Relaxed structures from a DFT study of Si on As's site at the As core of the 30° Shockley partial in GaAs (F-43m)

They can include metastable forms and reference structures, such as a clean host or a free molecule. Learned potentials proposed many of the starting structures, and made any amorphous part.

The defect in the dipole's cell (As287Ga288Si, charge -3), relaxed in r2SCAN:
576
Lattice="21.4436 -19.6645 0.9696 20.3312 19.6645 -0.8532 0 0 16.0337" pbc="T T T"
As 12.491 9.403 -0.358
Ga 28.729 10.24 -0.286
As 17.193 6.129 -0.184
As 24.152 6.126 -0.152
Ga 19.51 6.94 -0.151
Ga 26.458 6.946 -0.205
As 19.488 9.394 -0.163
As 26.43 9.394 -0.208
Ga 14.824 10.212 -0.232
Ga 21.805 10.212 -0.156
As 14.85 12.674 -0.205
Ga 17.249 3.673 -0.12
Ga 24.216 3.675 -0.099
As 21.808 12.664 -0.119
Ga 17.183 13.486 -0.131
Ga 24.122 13.488 -0.144
As 24.147 15.936 -0.066
Ga 15.195 0.394 0.041
As 17.242 15.942 -0.045
Ga 19.573 16.775 -0.016
As 12.956 -0.455 0.143
Ga 26.856 -2.857 0.237
Ga 12.97 -2.915 0.273
As 29.293 -6.936 0.406
As 31.639 -3.583 0.396
Ga 10.742 -6.291 0.451
Ga 31.621 -6.066 0.497
As 10.749 -3.899 0.482
As 8.399 -6.999 0.602
Ga 6.12 -2.881 0.747
Ga 33.997 -2.805 0.862
As 6.156 -0.425 0.945
Ga 3.92 0.416 0.977
As 41.186 -0.425 1.1
Ga 38.911 0.413 1.16
As 4.228 2.869 1.224
As 34.157 -0.362 1.279
Ga 6.608 3.643 1.33
As 6.644 6.119 1.395
Ga 34.489 3.751 1.507
As 34.528 6.191 1.536
Ga 8.987 6.916 1.57
Ga 11.325 10.251 1.62
As 11.434 2.787 1.697
As 32.187 2.999 1.675
As 13.69 6.126 1.723
Ga 29.908 7.004 1.671
As 29.896 9.437 1.692
Si 9.578 -0.637 1.814
Ga 13.73 3.661 1.8
As 27.622 6.138 1.791
Ga 16.011 6.943 1.806
As 16 9.402 1.785
As 22.962 9.391 1.844
Ga 18.323 10.214 1.839
Ga 25.272 10.212 1.806
As 25.269 12.655 1.839
As 18.436 2.856 1.907
As 25.38 2.858 1.911
Ga 20.741 3.672 1.917
Ga 27.676 3.684 1.851
As 20.68 6.125 1.861
Ga 22.99 6.941 1.853
As 18.337 12.67 1.876
Ga 20.659 13.489 1.896
As 30.038 -0.405 1.955
Ga 25.515 0.405 2.011
As 20.702 15.942 1.978
Ga 23.022 16.777 1.961
As 16.323 -0.422 2.076
As 23.218 -0.419 2.05
Ga 11.699 0.334 2.091
Ga 18.598 0.404 2.051
As 18.724 -16.788 2.212
Ga 21.043 -15.96 2.185
As 21.043 -3.686 2.19
Ga 16.412 -2.875 2.2
Ga 23.352 -2.871 2.193
As 21.108 -13.503 2.257
Ga 16.501 -12.667 2.312
Ga 23.434 -12.689 2.274
As 16.504 -10.219 2.333
As 23.452 -10.23 2.296
Ga 18.813 -9.405 2.291
Ga 25.779 -9.421 2.348
As 18.79 -6.953 2.272
As 25.767 -6.96 2.313
Ga 14.165 -6.159 2.333
Ga 21.1 -6.139 2.258
As 14.13 -3.713 2.28
As 28.048 -3.678 2.286
Ga 30.369 -2.819 2.322
Ga 11.892 -9.461 2.445
Ga 28.092 -6.136 2.383
Ga 9.578 -2.941 2.43
Ga 32.165 0.659 2.377
As 30.448 -10.264 2.49
As 11.887 -7.041 2.451
As 32.79 -6.934 2.537
Ga 7.242 -6.177 2.625
As 7.267 -3.754 2.692
Ga 35.131 -6.15 2.758
As 35.185 -3.691 2.845
Ga 37.542 -2.89 2.94
Ga 7.617 0.313 2.884
As 2.784 -0.424 2.964
Ga 0.521 0.417 3.029
As 37.778 -0.436 3.152
Ga 35.5 0.368 3.248
As 7.805 2.787 3.324
As 35.613 2.857 3.462
Ga 10.174 3.563 3.627
As 10.168 6.063 3.6
Ga 33.381 6.999 3.563
Ga 31.082 3.855 3.691
As 31.051 6.268 3.68
Ga 12.489 6.927 3.7
As 12.494 9.407 3.651
Ga 28.739 10.24 3.718
As 14.939 2.849 3.841
As 28.839 2.866 3.843
As 17.193 6.129 3.825
Ga 26.463 6.957 3.801
As 19.491 9.396 3.845
As 26.435 9.403 3.798
Ga 14.824 10.221 3.777
As 14.845 12.685 3.807
As 21.914 2.855 3.934
Ga 17.247 3.672 3.89
Ga 24.214 3.675 3.909
As 24.159 6.128 3.855
Ga 19.51 6.942 3.858
Ga 21.808 10.216 3.852
As 21.817 12.669 3.887
Ga 17.178 13.49 3.884
Ga 24.132 13.498 3.858
As 24.176 15.946 3.929
Ga 15.128 0.395 4.049
Ga 22.052 0.402 4.045
Ga 28.909 0.386 3.981
As 17.231 15.945 3.977
Ga 19.563 16.776 4
As 12.866 -0.432 4.125
As 19.761 -0.416 4.068
As 26.625 -0.419 4.059
As 22.183 -16.786 4.181
Ga 17.577 -15.963 4.235
Ga 24.527 -15.966 4.203
As 17.574 -3.687 4.214
As 24.529 -3.692 4.223
Ga 19.871 -2.868 4.184
As 17.641 -13.504 4.301
As 24.59 -13.505 4.279
Ga 19.954 -12.685 4.27
As 19.967 -10.228 4.294
Ga 15.349 -9.403 4.349
Ga 22.285 -9.413 4.296
As 15.326 -6.959 4.336
As 22.267 -6.957 4.274
Ga 17.627 -6.137 4.277
Ga 24.586 -6.147 4.301
Ga 12.94 -2.885 4.265
Ga 26.845 -2.864 4.255
Ga 26.934 -12.711 4.36
As 13.049 -10.234 4.44
As 26.955 -10.239 4.365
As 29.297 -6.936 4.413
Ga 10.718 -6.194 4.442
As 10.684 -3.778 4.434
As 31.655 -3.582 4.401
Ga 29.287 -9.415 4.468
Ga 31.626 -6.068 4.503
As 8.402 -6.99 4.602
Ga 6.159 -2.858 4.72
Ga 34.036 -2.844 4.856
As 6.291 -0.407 4.866
Ga 4.023 0.402 4.939
Ga 32.25 0.654 4.861
As 41.144 -0.424 5.138
Ga 38.862 0.412 5.208
As 4.249 2.863 5.222
As 34.37 -0.43 5.278
Ga 6.631 3.624 5.318
As 6.655 6.106 5.398
Ga 34.51 3.756 5.486
As 34.536 6.195 5.545
As 32.226 2.979 5.639
Ga 8.994 6.912 5.568
Ga 11.326 10.251 5.628
As 9.445 -0.584 5.696
As 11.416 2.777 5.706
As 13.685 6.119 5.731
Ga 29.904 7.02 5.711
As 29.893 9.453 5.715
Ga 13.717 3.65 5.808
Ga 27.668 3.692 5.829
As 27.618 6.146 5.8
Ga 16.007 6.939 5.812
As 16 9.399 5.791
Ga 18.324 10.211 5.846
Ga 25.277 10.22 5.813
As 25.275 12.666 5.845
As 30.239 -0.348 5.949
As 18.434 2.857 5.916
As 25.373 2.86 5.92
Ga 20.74 3.672 5.928
As 20.682 6.126 5.869
Ga 22.993 6.944 5.859
As 22.966 9.396 5.851
As 18.344 12.667 5.881
Ga 20.666 13.49 5.9
Ga 25.478 0.406 6.048
As 20.719 15.944 5.979
Ga 23.043 16.781 5.955
As 16.296 -0.416 6.074
As 23.191 -0.421 6.077
Ga 11.616 0.319 6.107
Ga 18.58 0.405 6.054
As 18.715 -16.788 6.225
Ga 21.037 -15.962 6.196
As 21.037 -3.686 6.205
Ga 16.394 -2.868 6.206
Ga 23.346 -2.872 6.206
As 21.107 -13.503 6.267
Ga 16.506 -12.662 6.32
Ga 23.433 -12.686 6.282
As 16.505 -10.214 6.346
As 23.455 -10.226 6.304
Ga 18.813 -9.402 6.303
As 18.787 -6.951 6.286
As 25.777 -6.953 6.319
Ga 14.154 -6.139 6.34
Ga 21.097 -6.139 6.271
As 14.106 -3.693 6.277
As 28.073 -3.659 6.291
Ga 30.397 -2.782 6.321
Ga 25.784 -9.416 6.353
As 11.864 -6.991 6.444
Ga 28.104 -6.123 6.388
Ga 9.552 -2.868 6.45
As 30.451 -10.267 6.496
Ga 11.88 -9.423 6.451
As 32.787 -6.933 6.548
Ga 7.248 -6.158 6.625
As 7.261 -3.729 6.696
Ga 35.127 -6.148 6.779
As 35.171 -3.688 6.881
As 2.844 -0.42 6.932
Ga 37.524 -2.879 6.961
Ga 7.599 0.311 6.973
Ga 0.573 0.415 7.013
As 37.698 -0.418 7.207
Ga 35.407 0.445 7.336
As 7.807 2.789 7.339
As 35.599 2.902 7.482
Ga 10.171 3.57 7.636
As 10.167 6.067 7.609
Ga 33.374 7.002 7.569
Ga 31.083 3.737 7.676
As 31.07 6.188 7.678
Ga 12.488 6.927 7.707
As 12.495 9.406 7.658
Ga 28.731 10.262 7.727
As 14.93 2.849 7.85
As 28.812 2.89 7.84
As 17.191 6.129 7.833
Ga 26.459 6.955 7.812
As 26.434 9.405 7.807
Ga 14.827 10.215 7.785
As 14.854 12.677 7.813
Ga 28.996 0.445 7.913
As 21.912 2.854 7.945
Ga 17.239 3.671 7.898
Ga 24.214 3.678 7.919
As 24.154 6.13 7.866
Ga 19.509 6.941 7.866
As 19.49 9.397 7.854
Ga 21.808 10.216 7.86
As 21.816 12.67 7.896
Ga 17.187 13.488 7.887
Ga 24.132 13.498 7.865
As 24.169 15.947 7.94
As 26.697 -0.407 8.034
As 17.25 15.943 7.974
Ga 19.585 16.775 8.002
As 12.832 -0.427 8.14
As 19.726 -0.415 8.085
Ga 15.101 0.394 8.054
Ga 22.022 0.401 8.065
As 22.196 -16.787 8.182
Ga 17.58 -15.959 8.25
Ga 24.538 -15.968 8.196
As 17.555 -3.682 8.224
As 24.54 -3.686 8.227
Ga 19.856 -2.867 8.194
As 17.642 -13.501 8.311
As 24.595 -13.506 8.282
Ga 19.956 -12.684 8.279
As 19.973 -10.227 8.302
Ga 22.29 -9.412 8.304
As 15.31 -6.951 8.345
As 22.273 -6.956 8.28
Ga 17.614 -6.134 8.287
Ga 24.593 -6.142 8.306
Ga 12.932 -2.875 8.278
Ga 26.858 -2.857 8.255
Ga 26.938 -12.71 8.355
As 13.032 -10.218 8.447
As 26.956 -10.239 8.369
Ga 15.338 -9.399 8.357
As 29.294 -6.938 8.422
As 31.64 -3.584 8.413
Ga 29.288 -9.416 8.473
Ga 10.708 -6.161 8.451
Ga 31.621 -6.068 8.514
As 10.668 -3.739 8.452
As 8.397 -6.972 8.609
Ga 6.15 -2.869 8.738
Ga 33.997 -2.806 8.88
As 6.263 -0.414 8.924
Ga 3.999 0.408 8.954
As 41.206 -0.426 9.128
Ga 38.926 0.411 9.185
As 4.242 2.868 9.228
As 34.156 -0.364 9.297
Ga 6.618 3.644 9.313
As 6.65 6.12 9.403
Ga 34.489 3.75 9.523
As 34.53 6.19 9.551
Ga 8.992 6.915 9.576
Ga 11.327 10.25 9.636
As 11.41 2.785 9.718
As 32.188 2.999 9.691
As 13.683 6.12 9.74
Ga 29.91 7.015 9.687
As 29.892 9.452 9.707
As 9.43 -0.562 9.801
Ga 13.713 3.653 9.818
As 27.624 6.145 9.807
Ga 16.006 6.938 9.822
As 15.999 9.4 9.802
Ga 25.274 10.218 9.822
As 18.424 2.855 9.925
As 25.381 2.861 9.927
Ga 20.734 3.669 9.936
Ga 27.677 3.689 9.867
As 20.677 6.123 9.879
Ga 22.989 6.942 9.87
As 22.964 9.394 9.861
Ga 18.324 10.214 9.856
As 18.343 12.671 9.893
As 25.271 12.664 9.854
Ga 20.667 13.492 9.911
As 30.039 -0.406 9.971
Ga 25.517 0.407 10.026
As 20.72 15.947 9.995
Ga 23.047 16.782 9.972
As 16.24 -0.413 10.104
As 23.22 -0.419 10.065
Ga 11.604 0.335 10.136
Ga 18.54 0.402 10.073
As 18.731 -16.789 10.229
Ga 21.049 -15.964 10.199
As 21.043 -3.686 10.205
Ga 16.378 -2.864 10.221
Ga 23.352 -2.871 10.209
As 21.112 -13.506 10.273
Ga 16.502 -12.666 10.328
Ga 23.437 -12.691 10.287
As 16.505 -10.217 10.347
As 23.454 -10.231 10.312
Ga 18.814 -9.404 10.307
As 18.791 -6.953 10.286
As 25.769 -6.961 10.327
Ga 21.101 -6.139 10.274
As 14.086 -3.684 10.298
As 28.05 -3.679 10.302
Ga 30.37 -2.819 10.338
Ga 25.781 -9.421 10.359
Ga 14.142 -6.131 10.354
Ga 28.093 -6.137 10.398
Ga 32.165 0.659 10.392
As 30.451 -10.264 10.505
Ga 11.869 -9.393 10.463
As 11.839 -6.948 10.47
Ga 9.533 -2.854 10.478
As 32.791 -6.934 10.554
Ga 7.245 -6.171 10.638
As 7.259 -3.742 10.707
Ga 35.133 -6.15 10.775
As 35.187 -3.691 10.862
Ga 37.545 -2.891 10.956
As 2.861 -0.417 10.971
Ga 0.574 0.412 11.045
Ga 7.564 0.37 10.968
As 37.779 -0.437 11.168
Ga 35.5 0.366 11.263
As 7.782 2.826 11.345
As 35.616 2.854 11.476
Ga 10.156 3.574 11.64
As 10.162 6.069 11.621
Ga 33.378 7.006 11.567
Ga 31.083 3.857 11.705
As 31.05 6.27 11.693
Ga 12.487 6.923 11.719
As 12.493 9.404 11.669
Ga 28.74 10.242 11.737
As 17.185 6.122 11.843
Ga 26.464 6.959 11.817
As 26.434 9.407 11.816
Ga 14.823 10.218 11.794
As 14.846 12.683 11.824
As 14.918 2.844 11.862
As 21.914 2.854 11.949
As 28.84 2.867 11.858
Ga 17.235 3.663 11.911
Ga 24.214 3.675 11.925
As 24.159 6.128 11.871
Ga 19.504 6.937 11.875
As 19.488 9.393 11.862
Ga 21.806 10.214 11.869
As 21.818 12.668 11.905
Ga 17.18 13.489 11.9
Ga 24.135 13.494 11.878
Ga 28.911 0.386 11.995
As 17.235 15.945 11.992
As 24.176 15.947 11.957
Ga 19.569 16.776 12.013
As 19.755 -0.417 12.068
As 26.628 -0.42 12.072
Ga 15.039 0.391 12.103
Ga 22.048 0.401 12.053
As 22.194 -16.787 12.195
Ga 17.581 -15.965 12.249
Ga 24.535 -15.969 12.207
As 17.568 -3.688 12.22
As 24.532 -3.694 12.237
Ga 19.867 -2.869 12.195
As 12.733 -0.432 12.215
As 17.644 -13.506 12.314
As 24.594 -13.507 12.293
Ga 19.957 -12.687 12.284
As 19.971 -10.23 12.308
Ga 22.288 -9.415 12.311
As 15.322 -6.956 12.34
As 22.269 -6.959 12.288
Ga 17.625 -6.137 12.287
Ga 24.588 -6.148 12.315
Ga 12.921 -2.876 12.313
Ga 26.847 -2.865 12.27
Ga 26.933 -12.702 12.363
As 13.045 -10.223 12.432
As 26.955 -10.233 12.378
Ga 15.348 -9.401 12.358
As 29.297 -6.936 12.429
As 31.655 -3.582 12.417
Ga 29.288 -9.414 12.482
Ga 10.679 -6.121 12.496
Ga 31.627 -6.067 12.519
As 10.627 -3.667 12.518
As 8.39 -6.984 12.624
Ga 6.169 -2.899 12.757
Ga 34.035 -2.844 12.872
As 6.338 -0.439 12.93
Ga 32.248 0.655 12.875
Ga 4.052 0.41 12.985
As 41.157 -0.423 13.141
Ga 38.871 0.413 13.216
As 4.247 2.872 13.241
As 34.367 -0.429 13.292
Ga 6.607 3.673 13.331
As 6.646 6.138 13.413
Ga 34.51 3.756 13.496
As 34.536 6.194 13.548
Ga 8.991 6.921 13.589
Ga 11.326 10.253 13.645
As 11.374 2.767 13.739
As 32.225 2.98 13.653
Ga 29.904 7.015 13.726
As 29.893 9.447 13.73
Ga 13.703 3.629 13.833
Ga 27.668 3.69 13.844
As 13.671 6.103 13.753
As 27.618 6.144 13.815
Ga 15.998 6.928 13.831
As 15.994 9.391 13.808
Ga 25.273 10.21 13.833
As 18.436 2.854 13.93
As 25.374 2.858 13.935
Ga 20.742 3.67 13.943
As 20.681 6.124 13.885
Ga 22.991 6.94 13.875
As 22.962 9.391 13.869
Ga 18.32 10.206 13.863
As 18.34 12.663 13.898
As 25.265 12.655 13.871
Ga 20.663 13.487 13.918
As 30.238 -0.348 13.966
As 20.713 15.942 13.997
Ga 23.035 16.779 13.98
As 16.309 -0.425 14.071
As 23.195 -0.423 14.083
Ga 18.59 0.402 14.054
Ga 25.48 0.404 14.06
As 18.719 -16.787 14.24
Ga 21.042 -15.963 14.21
As 21.04 -3.689 14.214
Ga 16.403 -2.876 14.219
Ga 23.348 -2.874 14.218
As 21.108 -13.504 14.282
Ga 16.507 -12.664 14.331
Ga 23.434 -12.688 14.297
As 23.455 -10.227 14.32
Ga 18.815 -9.405 14.315
As 18.79 -6.954 14.294
As 25.777 -6.953 14.336
Ga 21.099 -6.141 14.283
As 14.118 -3.711 14.291
As 28.073 -3.659 14.307
Ga 30.397 -2.782 14.337
Ga 11.587 0.343 14.287
As 16.507 -10.217 14.353
Ga 11.883 -9.44 14.449
Ga 25.784 -9.416 14.37
As 11.871 -7.011 14.437
Ga 14.161 -6.155 14.352
Ga 28.104 -6.123 14.405
As 30.45 -10.261 14.515
As 32.787 -6.932 14.565
Ga 9.541 -2.98 14.646
Ga 7.24 -6.192 14.658
As 7.235 -3.762 14.748
Ga 35.127 -6.147 14.794
As 35.17 -3.687 14.896
Ga 37.523 -2.877 14.974
As 2.837 -0.419 14.954
Ga 0.564 0.416 15.023
Ga 7.35 0.386 15.027
As 37.695 -0.416 15.213
As 9.523 -0.619 15.344
Ga 35.405 0.448 15.347
As 7.76 2.827 15.351
As 35.597 2.906 15.496
As 10.154 6.068 15.631
Ga 33.378 6.986 15.575
Ga 10.156 3.574 15.677
Ga 31.083 3.733 15.692
As 31.071 6.182 15.693
Ga 12.483 6.923 15.729
Ga 28.994 0.443 15.93
As 14.943 2.843 15.868
As 28.81 2.888 15.856
As 26.695 -0.408 16.05
As 21.915 2.852 15.96
As 19.746 -0.418 16.085
Ga 22.035 0.399 16.072
As 22.191 -16.786 16.202
Ga 24.531 -15.967 16.223
As 17.571 -3.692 16.232
As 24.539 -3.686 16.243
Ga 19.868 -2.87 16.205
Ga 17.58 -15.957 16.264
As 17.64 -13.5 16.325
As 24.592 -13.506 16.301
Ga 19.955 -12.684 16.294
As 19.971 -10.227 16.317
Ga 22.289 -9.412 16.32
As 22.272 -6.956 16.296
Ga 17.624 -6.142 16.298
Ga 24.592 -6.143 16.323
Ga 26.932 -12.705 16.382
As 13.04 -10.24 16.445
As 26.953 -10.235 16.39
Ga 15.344 -9.413 16.369
As 15.322 -6.967 16.353
Ga 29.286 -9.414 16.493
